Relaxed structures from a DFT study of the intrinsic stacking fault on (111) in a random zinc-blende Ga0.25Al0.75As alloy

They can include metastable forms and reference structures, such as a clean host or a free molecule. Learned potentials proposed many of the starting structures, and made any amorphous part.

The alloy (54 Al, 72 As and 18 Ga atoms), relaxed in r2SCAN:
144
Lattice="12.0427 -6.9528 0 0 13.9057 0 0 -2.3176 19.6922" pbc="T T T"
Al 10.035 -5.801 0.407
Al 4.012 -2.317 0.405
Al 8.032 -2.321 0.406
Al 12.041 -2.318 0.408
Al 2.006 1.158 0.407
Al 6.025 1.164 0.406
Ga 10.038 1.162 0.409
Al 4.017 4.638 0.406
Ga 8.031 4.636 0.409
Ga 12.039 4.633 0.409
Al 2.002 8.114 0.407
Al 6.02 8.105 0.406
As 10.037 -5.791 2.864
As 4.015 -2.315 2.865
As 8.029 -2.318 2.865
As 2.01 1.162 2.866
As 6.023 1.161 2.864
As 10.033 1.159 2.868
As 0.001 4.634 2.867
As 4.013 4.639 2.864
As 8.029 4.636 2.866
As 2.007 8.114 2.864
As 6.019 8.116 2.864
As 0.001 11.592 2.866
Al 8.028 -4.64 3.685
Al 2.008 -1.155 3.684
Al 6.022 -1.158 3.682
Al 10.038 -1.16 3.683
Al 0.001 2.314 3.687
Al 4.019 2.322 3.684
Al 8.027 2.32 3.684
Ga 12.04 2.321 3.679
Al 2.006 5.797 3.685
Ga 6.024 5.796 3.683
Ga 10.034 5.797 3.682
Al 4.011 9.272 3.686
As 8.028 -4.636 6.141
As 2.009 -1.159 6.142
As 6.021 -1.162 6.14
As 10.034 -1.162 6.142
As 0.001 2.318 6.145
As 4.014 2.316 6.141
As 8.031 2.315 6.143
As 12.041 2.316 6.141
As 2.007 5.791 6.142
As 6.02 5.793 6.142
As 10.036 5.791 6.141
As 4.013 9.271 6.144
Ga 12.041 -6.955 6.96
Al 6.022 -3.479 6.961
Al 10.034 -3.48 6.963
Al 4.017 0.001 6.962
Al 8.025 -0.003 6.96
Al 12.041 -0.002 6.958
Al 2.01 3.474 6.963
Ga 6.024 3.475 6.959
Al 10.036 3.476 6.96
Al 4.012 6.953 6.96
Ga 8.03 6.951 6.956
Al 2.003 10.43 6.959
As 6.019 -3.478 9.418
As 10.039 -3.476 9.419
As 0.001 0.005 9.42
As 4.014 0 9.418
As 8.032 0.004 9.418
As 2.006 3.478 9.42
As 6.023 3.479 9.419
As 10.034 3.476 9.417
As -0.001 6.954 9.417
As 4.014 6.954 9.418
As 8.027 6.952 9.418
As 2.01 10.429 9.418
Al 10.031 -5.795 10.242
Al 4.016 -2.314 10.246
Ga 8.026 -2.316 10.241
Al 2.011 1.161 10.244
Ga 6.022 1.161 10.241
Al 10.04 1.159 10.247
Al 0 4.64 10.245
Al 4.014 4.636 10.242
Al 8.03 4.635 10.241
Al 2.005 8.11 10.243
Al 6.021 8.111 10.242
Ga 0.001 11.59 10.24
As 10.032 -5.795 12.709
As 4.015 -2.316 12.711
As 8.026 -2.318 12.711
As 2.007 1.161 12.711
As 6.022 1.16 12.711
As 10.039 1.159 12.711
As 0.001 4.636 12.711
As 4.014 4.636 12.71
As 8.029 4.635 12.709
As 2.009 8.11 12.711
As 6.02 8.111 12.71
As 0 11.588 12.711
Al 6.019 -3.478 13.532
Al 10.033 -3.474 13.532
Al -0.001 0.001 13.533
Al 4.013 0.001 13.535
Al 8.032 -0.001 13.531
Al 2.008 3.479 13.539
Ga 6.021 3.478 13.538
Al 10.036 3.475 13.534
Ga 0.004 6.952 13.544
Ga 4.016 6.951 13.544
Al 8.023 6.951 13.538
Al 2.009 10.429 13.533
As 12.04 -6.953 16.003
As 6.022 -3.476 16.003
As 10.032 -3.477 16.001
As 4.014 -0.001 16.004
As 8.028 -0.004 16
As 2.005 3.476 16.005
As 6.022 3.472 16.006
As 10.037 3.476 16.001
As 0.002 6.954 16.01
As 4.015 6.954 16.01
As 8.026 6.953 16.005
As 2.009 10.433 16
Al 10.031 -5.792 16.822
Ga 4.017 -2.319 16.829
Ga 8.028 -2.319 16.832
Al 12.038 -2.318 16.821
Al 2.006 1.156 16.822
Al 6.024 1.153 16.82
Al 10.034 1.157 16.817
Al 4.015 4.633 16.819
Al 8.028 4.633 16.819
Al 2.009 8.118 16.82
Ga 6.021 8.114 16.829
Al 0.001 11.588 16.822
As 10.037 -5.799 19.28
As 4.016 -2.316 19.286
As 8.029 -2.319 19.287
As 2.007 1.159 19.281
As 6.022 1.16 19.278
As 10.035 1.158 19.277
As 0 4.633 19.28
As 4.011 4.636 19.279
As 8.028 4.634 19.277
As 2.007 8.111 19.279
As 6.021 8.109 19.287
As 0 11.588 19.28

The alloy (54 Al, 72 As and 18 Ga atoms), relaxed in r2SCAN:
144
Lattice="12.0427 -6.9528 0 0 13.9057 0 2.0071 1.1588 19.6936" pbc="T T T"
Al 8.032 -2.32 0.405
Al 12.04 -2.317 0.406
Al 2.006 1.159 0.405
Al 6.025 1.164 0.405
Ga 10.038 1.163 0.408
Al 4.017 4.638 0.406
Ga 8.032 4.636 0.408
Ga 12.04 4.634 0.408
Al 2.003 8.115 0.407
Al 6.02 8.105 0.405
Al 10.035 8.105 0.406
Al 4.012 11.589 0.405
As 8.027 -2.321 2.865
As 12.042 -2.321 2.865
As 2.008 1.16 2.864
As 6.021 1.158 2.864
As 10.031 1.156 2.867
As 4.012 4.636 2.863
As 8.027 4.634 2.865
As 12.043 4.636 2.865
As 2.006 8.111 2.864
As 6.017 8.113 2.864
As 10.035 8.112 2.862
As 4.013 11.587 2.865
Al 12.043 -4.641 3.684
Al 6.021 -1.16 3.682
Al 10.037 -1.163 3.682
Al 4.018 2.32 3.683
Al 8.026 2.318 3.684
Ga 12.039 2.319 3.679
Al 2.005 5.795 3.685
Ga 6.023 5.794 3.683
Ga 10.033 5.795 3.68
Al 4.01 9.27 3.687
Al 8.027 9.263 3.684
Al 2.007 12.749 3.684
As 12.046 -4.632 6.143
As 6.021 -1.16 6.141
As 10.035 -1.159 6.141
As 4.016 2.319 6.141
As 8.032 2.318 6.142
As 12.043 2.318 6.141
As 2.008 5.794 6.142
As 6.022 5.796 6.142
As 10.038 5.793 6.139
As 4.015 9.273 6.145
As 8.029 9.273 6.141
As 2.01 12.749 6.141
Al 10.035 -3.478 6.962
Al 4.018 0.004 6.962
Al 8.025 -0.001 6.96
Al 12.042 0 6.959
Al 2.011 3.477 6.963
Ga 6.025 3.477 6.96
Al 10.037 3.477 6.96
Al 4.013 6.955 6.962
Ga 8.032 6.952 6.956
Ga 12.042 6.953 6.959
Al 2.004 10.433 6.96
Al 6.023 10.429 6.963
As 10.036 -3.478 9.419
As 4.013 -0.002 9.419
As 8.03 0 9.418
As 12.042 0 9.418
As 2.005 3.477 9.419
As 6.023 3.479 9.42
As 10.035 3.474 9.417
As 4.015 6.954 9.42
As 8.027 6.95 9.418
As 12.043 6.955 9.418
As 2.009 10.428 9.418
As 6.017 10.427 9.419
Ga 8.023 -2.319 10.245
Al 12.04 -2.317 10.246
Al 2.009 1.159 10.244
Ga 6.021 1.158 10.241
Al 10.037 1.158 10.248
Al 4.012 4.634 10.244
Al 8.033 4.636 10.242
Ga 12.044 4.635 10.241
Al 2.005 8.113 10.246
Al 6.025 8.112 10.243
Al 10.03 8.109 10.241
Al 4.015 11.588 10.248
As 8.026 -2.317 12.714
As 12.04 -2.317 12.711
As 2.007 1.159 12.709
As 6.02 1.162 12.711
As 10.034 1.158 12.712
As 4.014 4.638 12.71
As 8.03 4.637 12.709
As 12.044 4.634 12.71
As 2.007 8.11 12.711
As 6.023 8.112 12.711
As 10.036 8.108 12.708
As 4.016 11.588 12.712
Al 10.031 -3.48 13.535
Al 4.016 0.001 13.536
Al 8.025 0.001 13.532
Al 12.04 0.002 13.538
Al 2.007 3.477 13.535
Al 6.022 3.479 13.535
Al 10.037 3.474 13.535
Al 4.016 6.956 13.54
Ga 8.029 6.955 13.543
Al 12.044 6.951 13.534
Ga 2.01 10.429 13.539
Ga 6.023 10.428 13.543
As 10.032 -3.477 16.002
As 4.017 0.004 16.002
As 8.029 0 16.003
As 12.04 0 16.003
As 2.003 3.478 16.002
As 6.021 3.475 16.003
As 10.037 3.473 16.002
As 8.029 6.948 16.008
As 4.013 6.953 16.005
As 12.044 6.952 16
As 2.011 10.431 16.007
As 6.023 10.43 16.009
Ga 8.029 -2.315 16.829
Al 12.037 -2.316 16.822
Al 2.009 1.159 16.82
Ga 6.025 1.158 16.831
Ga 10.034 1.158 16.832
Al 4.013 4.633 16.822
Al 8.031 4.628 16.821
Al 12.043 4.634 16.817
Al 2.003 8.113 16.821
Al 6.022 8.11 16.82
Al 10.035 8.11 16.819
Al 4.017 11.596 16.82
As 8.029 -2.319 19.288
As 12.044 -2.322 19.28
As 2.008 1.159 19.279
As 6.024 1.161 19.288
As 10.037 1.159 19.288
As 4.015 4.637 19.28
As 8.029 4.637 19.279
As 12.044 4.636 19.277
As 2.008 8.112 19.28
As 6.019 8.114 19.28
As 10.036 8.112 19.277
As 4.015 11.588 19.279

The alloy (54 Al, 72 As and 18 Ga atoms), relaxed in r2SCAN:
144
Lattice="12.0427 -6.9528 0 0 13.9057 0 -2.0071 1.1588 19.6921" pbc="T T T"
Al 4.011 -2.317 0.405
Al 8.032 -2.32 0.406
Al 2.005 1.159 0.407
Al 6.024 1.164 0.406
Ga 10.038 1.163 0.409
Al -0.003 4.635 0.408
Al 4.016 4.639 0.406
Ga 8.031 4.636 0.409
Al 2.001 8.115 0.407
Al 6.02 8.106 0.406
Al 10.035 8.105 0.407
Ga -0.004 11.587 0.409
As 10.038 -5.794 2.864
As 4.016 -2.319 2.865
As 8.031 -2.321 2.865
As 2.011 1.159 2.866
As 6.024 1.158 2.864
As 10.034 1.156 2.868
As 0.003 4.631 2.867
As 4.015 4.636 2.864
As 8.03 4.634 2.866
As 2.009 8.111 2.864
As 6.02 8.113 2.864
As 0.002 11.59 2.866
Al 2.01 -1.157 3.684
Al 6.024 -1.16 3.682
Al 10.039 -1.163 3.683
Al 0.002 2.312 3.687
Al 4.02 2.32 3.684
Al 8.028 2.318 3.684
Al 2.007 5.795 3.685
Ga 6.025 5.795 3.683
Ga 10.035 5.795 3.681
Ga -0.002 9.271 3.679
Al 4.012 9.27 3.686
Al 8.029 9.264 3.685
As 8.026 -4.633 6.142
As 2.007 -1.156 6.142
As 6.019 -1.16 6.14
As 10.033 -1.159 6.142
As 0 2.321 6.145
As 4.013 2.319 6.141
As 8.029 2.318 6.143
As 2.005 5.794 6.142
As 6.019 5.796 6.143
As 10.034 5.794 6.141
As -0.004 9.272 6.141
As 4.011 9.273 6.144
Al 6.02 -3.477 6.962
Al 10.033 -3.478 6.963
Al 4.016 0.003 6.961
Al 8.023 -0.001 6.96
Al 2.008 3.477 6.963
Ga 6.022 3.477 6.96
Al 10.035 3.478 6.96
Al -0.002 6.953 6.958
Al 4.01 6.956 6.961
Ga 8.029 6.953 6.956
Al 2.001 10.433 6.959
Ga -0.003 13.906 6.96
As 10.039 -3.478 9.42
As 0.001 0.001 9.42
As 4.015 -0.003 9.417
As 8.034 0.001 9.418
As 2.006 3.476 9.42
As 6.024 3.479 9.419
As 10.036 3.474 9.417
As 0.001 6.954 9.417
As 4.015 6.953 9.418
As 8.028 6.951 9.417
As 2.01 10.428 9.417
As 6.019 10.427 9.419
Al 4.014 -2.317 10.246
Ga 8.027 -2.318 10.243
Al 2.012 1.158 10.243
Ga 6.023 1.157 10.239
Al 10.04 1.161 10.247
Al 0 4.638 10.246
Al 4.013 4.636 10.243
Al 8.035 4.634 10.24
Al 2.007 8.113 10.243
Al 6.022 8.11 10.242
Al 10.032 8.109 10.241
Ga 0.001 11.586 10.241
As 4.012 -2.317 12.712
As 8.026 -2.318 12.712
As 2.008 1.16 12.71
As 6.018 1.159 12.71
As 10.038 1.159 12.712
As 0.001 4.638 12.712
As 4.015 4.636 12.71
As 8.03 4.635 12.708
As 2.007 8.112 12.711
As 6.024 8.109 12.71
As 10.034 8.109 12.709
As 0.001 11.588 12.711
Al 10.036 -3.477 13.533
Al 0.002 0.003 13.534
Al 4.012 -0.001 13.533
Al 8.026 0.003 13.531
Al 2.008 3.477 13.537
Al 6.024 3.475 13.533
Ga 10.038 3.476 13.539
Al 8.03 6.949 13.537
Al 0.002 6.956 13.541
Ga 4.015 6.956 13.54
Ga 2.008 10.428 13.542
Al 6.016 10.427 13.535
As 6.019 -3.476 16.003
As 10.032 -3.476 16.002
As 0.002 0.003 16.001
As 4.015 0.001 16.004
As 8.025 0 16
As 2.007 3.475 16.004
As 6.022 3.472 16.001
As 10.038 3.478 16.007
As 4.014 6.949 16.007
As -0.002 6.952 16.006
As 8.029 6.952 16.003
As 2.007 10.431 16.009
Al 10.036 -5.794 16.821
Ga 4.014 -2.314 16.828
Al 8.024 -2.316 16.821
Ga 2.01 1.157 16.83
Ga 6.021 1.158 16.832
Al 10.03 1.16 16.82
Al -0.002 4.632 16.823
Al 4.016 4.629 16.82
Al 8.027 4.633 16.817
Al 2.007 8.111 16.82
Al 6.02 8.111 16.82
Al 0.001 11.595 16.82
As 10.035 -5.793 19.28
As 8.029 -2.321 19.28
As 2.008 1.161 19.287
As 6.021 1.159 19.288
As 10.034 1.159 19.279
As -0.001 4.636 19.281
As 4.014 4.637 19.278
As 8.028 4.635 19.277
As 2.004 8.114 19.279
As 6.02 8.112 19.277
As -0.001 11.589 19.278
As 4.013 11.587 19.286

The alloy (54 Al, 72 As and 18 Ga atoms), relaxed in r2SCAN:
144
Lattice="12.0427 -6.9528 0 0 13.9057 0 2.0071 1.1588 19.6923" pbc="T T T"
Al 8.033 -2.319 0.406
Al 12.041 -2.317 0.408
Al 2.007 1.158 0.406
Al 6.026 1.165 0.405
Ga 10.037 1.163 0.415
Al 4.018 4.639 0.408
Ga 8.032 4.636 0.418
Ga 12.038 4.632 0.417
Al 2 8.115 0.408
Al 6.019 8.105 0.405
Al 10.036 8.103 0.409
Al 4.011 11.589 0.406
As 8.03 -2.32 2.865
As 12.045 -2.321 2.867
As 2.01 1.161 2.865
As 6.024 1.16 2.864
As 10.033 1.158 2.872
As 4.014 4.638 2.866
As 8.029 4.636 2.873
As 12.044 4.638 2.872
As 2.008 8.112 2.866
As 6.019 8.114 2.864
As 10.038 8.113 2.866
As 4.015 11.588 2.866
Al 12.045 -4.64 3.688
Al 6.023 -1.159 3.683
Al 10.038 -1.163 3.685
Al 4.019 2.321 3.684
Al 8.027 2.319 3.687
Ga 12.041 2.319 3.683
Al 2.006 5.796 3.687
Ga 6.024 5.796 3.687
Ga 10.034 5.796 3.686
Al 4.012 9.271 3.687
Al 8.028 9.264 3.685
Al 2.01 12.751 3.686
As 12.043 -4.634 6.146
As 6.019 -1.162 6.141
As 10.033 -1.16 6.144
As 4.012 2.317 6.142
As 8.029 2.316 6.145
As 12.039 2.317 6.144
As 2.005 5.792 6.144
As 6.018 5.795 6.145
As 10.034 5.792 6.144
As 4.011 9.271 6.145
As 8.026 9.271 6.142
As 2.007 12.748 6.143
Al 10.033 -3.48 6.964
Al 4.016 0.002 6.964
Al 8.023 -0.003 6.962
Al 12.04 -0.001 6.961
Al 2.009 3.475 6.966
Ga 6.022 3.476 6.962
Al 10.034 3.476 6.962
Al 4.01 6.954 6.963
Ga 8.029 6.952 6.959
Ga 12.04 6.952 6.963
Al 2.002 10.432 6.96
Al 6.021 10.428 6.963
As 10.039 -3.476 9.421
As 4.015 0 9.421
As 8.034 0.003 9.42
As 12.045 0.002 9.421
As 2.007 3.478 9.423
As 6.024 3.479 9.421
As 10.037 3.477 9.42
As 4.015 6.955 9.421
As 8.028 6.953 9.421
As 12.045 6.957 9.423
As 2.011 10.431 9.418
As 6.02 10.428 9.421
Ga 8.027 -2.316 10.239
Al 12.042 -2.315 10.241
Al 2.012 1.16 10.24
Ga 6.024 1.158 10.236
Al 10.041 1.161 10.243
Al 4.015 4.636 10.239
Al 8.031 4.636 10.236
Ga 12.045 4.636 10.238
Al 2.006 8.116 10.239
Al 6.021 8.111 10.237
Al 10.033 8.111 10.237
Al 4.017 11.59 10.242
As 8.029 -2.319 12.699
As 12.042 -2.317 12.699
As 2.006 1.158 12.698
As 6.021 1.158 12.698
As 10.034 1.159 12.698
As 4.011 4.633 12.697
As 8.027 4.632 12.695
As 12.041 4.638 12.697
As 2.006 8.109 12.697
As 6.023 8.111 12.696
As 10.034 8.109 12.696
As 4.015 11.589 12.697
Al 12.041 -4.636 13.522
Al 6.024 -1.16 13.518
Al 10.035 -1.157 13.521
Al 4.017 2.315 13.521
Al 8.027 2.316 13.521
Ga 12.042 2.319 13.52
Al 2.007 5.794 13.527
Ga 6.019 5.793 13.522
Al 10.03 5.793 13.521
Ga 4.013 9.269 13.521
Al 8.028 9.271 13.523
Al 2.008 12.744 13.522
As 12.044 -4.635 15.989
As 6.022 -1.159 15.988
As 10.036 -1.159 15.99
As 4.017 2.315 15.989
As 8.028 2.317 15.989
As 12.04 2.318 15.99
As 2.007 5.792 15.992
As 6.023 5.793 15.991
As 10.034 5.794 15.987
As 4.012 9.272 15.99
As 8.03 9.274 15.99
As 2.006 12.745 15.988
Ga 8.028 -2.312 16.822
Al 12.042 -2.318 16.817
Al 2.009 1.155 16.813
Ga 6.027 1.156 16.822
Ga 10.034 1.158 16.819
Al 4.017 4.633 16.813
Al 8.031 4.635 16.814
Al 12.04 4.636 16.81
Al 2.004 8.11 16.811
Al 6.021 8.115 16.809
Al 10.036 8.112 16.814
Al 4.013 11.59 16.814
As 8.028 -2.319 19.289
As 12.045 -2.324 19.283
As 2.008 1.155 19.281
As 6.025 1.16 19.287
As 10.038 1.159 19.286
As 4.016 4.637 19.282
As 8.031 4.639 19.281
As 12.042 4.636 19.281
As 2.005 8.112 19.28
As 6.016 8.114 19.278
As 10.036 8.11 19.281
As 4.011 11.589 19.281

The alloy (54 Al, 72 As and 18 Ga atoms), relaxed in r2SCAN:
144
Lattice="12.0427 -6.9528 0 0 13.9057 0 -2.0071 1.1588 19.6922" pbc="T T T"
Al 8.032 -2.32 0.406
Al 2.006 1.158 0.406
Al 6.025 1.165 0.406
Ga 10.037 1.163 0.414
Al -0.002 4.636 0.408
Al 4.017 4.64 0.407
Ga 8.032 4.637 0.417
Al 2 8.115 0.409
Al 6.02 8.105 0.405
Al 10.035 8.103 0.408
Ga -0.006 11.585 0.418
Al 4.011 11.589 0.405
As 10.036 -5.793 2.865
As 4.014 -2.318 2.865
As 8.028 -2.32 2.866
As 2.009 1.161 2.865
As 6.022 1.159 2.865
As 10.032 1.158 2.871
As 0.001 4.632 2.867
As 4.013 4.638 2.866
As 8.028 4.636 2.872
As 2.006 8.112 2.867
As 6.018 8.114 2.864
As 0 11.59 2.873
Al 2.009 -1.155 3.686
Al 6.022 -1.159 3.683
Al 10.037 -1.163 3.685
Al 0.001 2.313 3.687
Al 4.018 2.321 3.685
Al 8.026 2.319 3.687
Al 2.005 5.796 3.687
Ga 6.023 5.796 3.686
Ga 10.033 5.797 3.686
Ga -0.003 9.271 3.683
Al 4.011 9.271 3.687
Al 8.028 9.264 3.685
As 8.029 -4.635 6.142
As 2.011 -1.158 6.143
As 6.022 -1.161 6.141
As 10.036 -1.161 6.144
As 0.003 2.319 6.145
As 4.016 2.317 6.142
As 8.032 2.316 6.145
As 2.008 5.792 6.145
As 6.021 5.795 6.145
As 10.037 5.792 6.144
As 0 9.27 6.145
As 4.015 9.272 6.145
Al 6.023 -3.478 6.963
Al 10.035 -3.48 6.964
Ga -0.001 -0.001 6.963
Al 4.019 0.002 6.964
Al 8.026 -0.003 6.962
Al 2.011 3.475 6.966
Ga 6.024 3.476 6.961
Al 10.037 3.476 6.963
Al 0 6.952 6.961
Al 4.012 6.954 6.963
Ga 8.031 6.952 6.959
Al 2.004 10.432 6.96
As 10.035 -3.476 9.421
As -0.001 0.004 9.422
As 4.012 0 9.421
As 8.031 0.003 9.42
As 2.004 3.478 9.423
As 6.021 3.479 9.42
As 10.034 3.476 9.42
As -0.002 6.954 9.421
As 4.011 6.955 9.421
As 8.025 6.953 9.421
As 2.008 10.431 9.418
As 6.017 10.428 9.421
Al 4.014 -2.316 10.242
Ga 8.025 -2.316 10.24
Al 2.009 1.16 10.24
Ga 6.021 1.158 10.236
Al 10.038 1.161 10.243
Al -0.003 4.638 10.242
Al 4.013 4.636 10.238
Al 8.029 4.636 10.236
Al 2.003 8.116 10.239
Al 6.019 8.111 10.237
Al 10.03 8.111 10.237
Ga -0.001 11.589 10.238
As 4.016 -2.317 12.697
As 8.029 -2.318 12.7
As 2.007 1.157 12.697
As 6.023 1.158 12.697
As 10.036 1.159 12.699
As 0.002 4.635 12.699
As 4.012 4.632 12.696
As 8.029 4.634 12.694
As 2.009 8.109 12.697
As 6.023 8.111 12.695
As 10.036 8.11 12.696
As 0.001 11.592 12.698
Al 8.029 -4.636 13.522
Al 2.012 -1.161 13.522
Al 6.021 -1.16 13.519
Al 10.038 -1.159 13.522
Al 0.002 2.315 13.523
Al 4.016 2.314 13.52
Al 8.027 2.318 13.522
Al 2.009 5.794 13.527
Ga 6.02 5.794 13.52
Al 10.032 5.793 13.521
Ga 0.004 9.273 13.519
Ga 4.014 9.271 13.523
As 8.032 -4.634 15.989
As 2.007 -1.16 15.989
As 6.023 -1.158 15.988
As 10.036 -1.161 15.989
As 0.002 2.315 15.99
As 4.016 2.317 15.989
As 8.024 2.316 15.989
As 2.009 5.794 15.991
As 6.02 5.793 15.989
As 10.035 5.792 15.988
As -0.002 9.273 15.989
As 4.015 9.273 15.991
Ga 4.015 -2.312 16.818
Al 8.028 -2.318 16.817
Ga 2.013 1.156 16.82
Ga 6.018 1.157 16.824
Al 10.032 1.158 16.811
Al 0.002 4.634 16.815
Al 4.016 4.635 16.815
Al 8.027 4.633 16.809
Al 2.006 8.114 16.811
Al 6.024 8.112 16.808
Al 10.037 8.107 16.815
Al -0.002 11.59 16.815
As 4.014 -2.319 19.286
As 8.03 -2.323 19.283
As 2.01 1.161 19.286
As 6.023 1.159 19.289
As 10.034 1.159 19.279
As 0.001 4.637 19.283
As 4.017 4.639 19.282
As 8.026 4.636 19.28
As 2.001 8.115 19.28
As 6.021 8.11 19.277
As 10.035 8.108 19.282
As -0.004 11.589 19.282

The alloy (54 Al, 72 As and 18 Ga atoms), relaxed in r2SCAN:
144
Lattice="12.0427 -6.9528 0 0 13.9057 0 0 -2.3176 19.6921" pbc="T T T"
Al 10.036 -5.803 0.409
Al 4.011 -2.317 0.405
Al 8.032 -2.321 0.406
Al 12.041 -2.319 0.409
Al 2.006 1.157 0.404
Al 6.025 1.164 0.407
Ga 10.037 1.163 0.415
Al 4.017 4.639 0.408
Ga 8.032 4.636 0.417
Ga 12.037 4.632 0.418
Al 2 8.115 0.409
Al 6.02 8.105 0.405
As 10.037 -5.794 2.865
As 4.014 -2.319 2.865
As 8.029 -2.321 2.865
As 2.01 1.159 2.864
As 6.023 1.158 2.865
As 10.033 1.157 2.872
As 0.002 4.63 2.868
As 4.014 4.637 2.866
As 8.029 4.635 2.872
As 2.007 8.111 2.867
As 6.019 8.113 2.864
As 0 11.589 2.873
Al 8.028 -4.642 3.685
Al 2.009 -1.155 3.686
Al 6.022 -1.16 3.683
Al 10.038 -1.164 3.684
Al 0.002 2.311 3.688
Al 4.018 2.32 3.685
Al 8.026 2.318 3.687
Ga 12.04 2.318 3.683
Al 2.006 5.795 3.687
Ga 6.023 5.796 3.686
Ga 10.034 5.796 3.686
Al 4.011 9.271 3.687
As 8.028 -4.632 6.142
As 2.009 -1.155 6.143
As 6.02 -1.159 6.141
As 10.034 -1.158 6.143
As 0.002 2.321 6.146
As 4.014 2.32 6.142
As 8.03 2.319 6.145
As 12.041 2.32 6.145
As 2.006 5.795 6.144
As 6.02 5.798 6.145
As 10.036 5.795 6.144
As 4.013 9.274 6.145
Ga 12.041 -6.952 6.963
Al 6.022 -3.476 6.963
Al 10.034 -3.478 6.964
Al 4.017 0.004 6.964
Al 8.025 0 6.962
Al 12.041 0.001 6.961
Al 2.01 3.477 6.966
Ga 6.023 3.478 6.962
Al 10.035 3.479 6.963
Al 4.011 6.957 6.963
Ga 8.03 6.954 6.959
Al 2.003 10.434 6.96
As 6.019 -3.48 9.421
As 10.037 -3.479 9.421
As 0.001 0.001 9.423
As 4.014 -0.003 9.421
As 8.032 0 9.42
As 2.006 3.475 9.423
As 6.022 3.476 9.421
As 10.035 3.474 9.42
As 8.027 6.95 9.421
As 0 6.951 9.421
As 4.013 6.952 9.421
As 2.009 10.428 9.418
Al 10.032 -5.796 10.237
Al 4.015 -2.319 10.242
Ga 8.026 -2.318 10.238
Al 12.041 -2.317 10.241
Al 2.011 1.158 10.24
Ga 6.023 1.156 10.237
Al 10.039 1.159 10.243
Al 4.014 4.634 10.239
Al 8.03 4.634 10.237
Al 2.005 8.114 10.239
Al 6.02 8.108 10.237
Ga 0.001 11.587 10.238
As 10.034 -5.794 12.696
As 4.015 -2.316 12.697
As 8.029 -2.317 12.698
As 2.006 1.159 12.698
As 6.022 1.158 12.698
As 10.035 1.16 12.698
As 0.001 4.637 12.699
As 4.012 4.635 12.697
As 8.028 4.636 12.695
As 2.009 8.111 12.696
As 6.023 8.113 12.695
As -0.001 11.594 12.698
Al 8.026 -4.634 13.522
Al 12.041 -4.635 13.522
Al 2.011 -1.162 13.523
Al 6.022 -1.162 13.518
Al 10.036 -1.159 13.521
Al 4.016 2.318 13.521
Al 8.028 2.32 13.52
Al 2.008 5.796 13.526
Ga 6.019 5.798 13.523
Al 10.031 5.795 13.522
Ga 0.003 9.274 13.518
Ga 4.016 9.271 13.523
As 8.03 -4.634 15.99
As 2.009 -1.161 15.99
As 6.023 -1.158 15.987
As 10.032 -1.161 15.989
As 0 2.316 15.99
As 4.017 2.317 15.988
As 8.026 2.318 15.987
As 2.004 5.794 15.991
As 6.022 5.796 15.991
As 10.038 5.795 15.989
As -0.001 9.27 15.988
As 4.014 9.27 15.991
Al 10.035 -5.795 16.817
Ga 4.021 -2.32 16.818
Ga 8.025 -2.319 16.824
Al 12.038 -2.319 16.815
Al 2.01 1.158 16.814
Al 6.024 1.159 16.816
Al 10.033 1.158 16.807
Al 4.012 4.637 16.813
Al 8.031 4.635 16.811
Al 2.004 8.112 16.813
Ga 6.022 8.116 16.815
Al 0.003 11.584 16.813
As 10.038 -5.8 19.283
As 4.018 -2.316 19.285
As 8.03 -2.318 19.289
As 12.041 -2.318 19.282
As 2.009 1.16 19.281
As 6.024 1.162 19.283
As 10.035 1.159 19.279
As 4.009 4.638 19.281
As 8.029 4.633 19.279
As 2.003 8.113 19.281
As 6.021 8.11 19.285
As 0 11.584 19.281
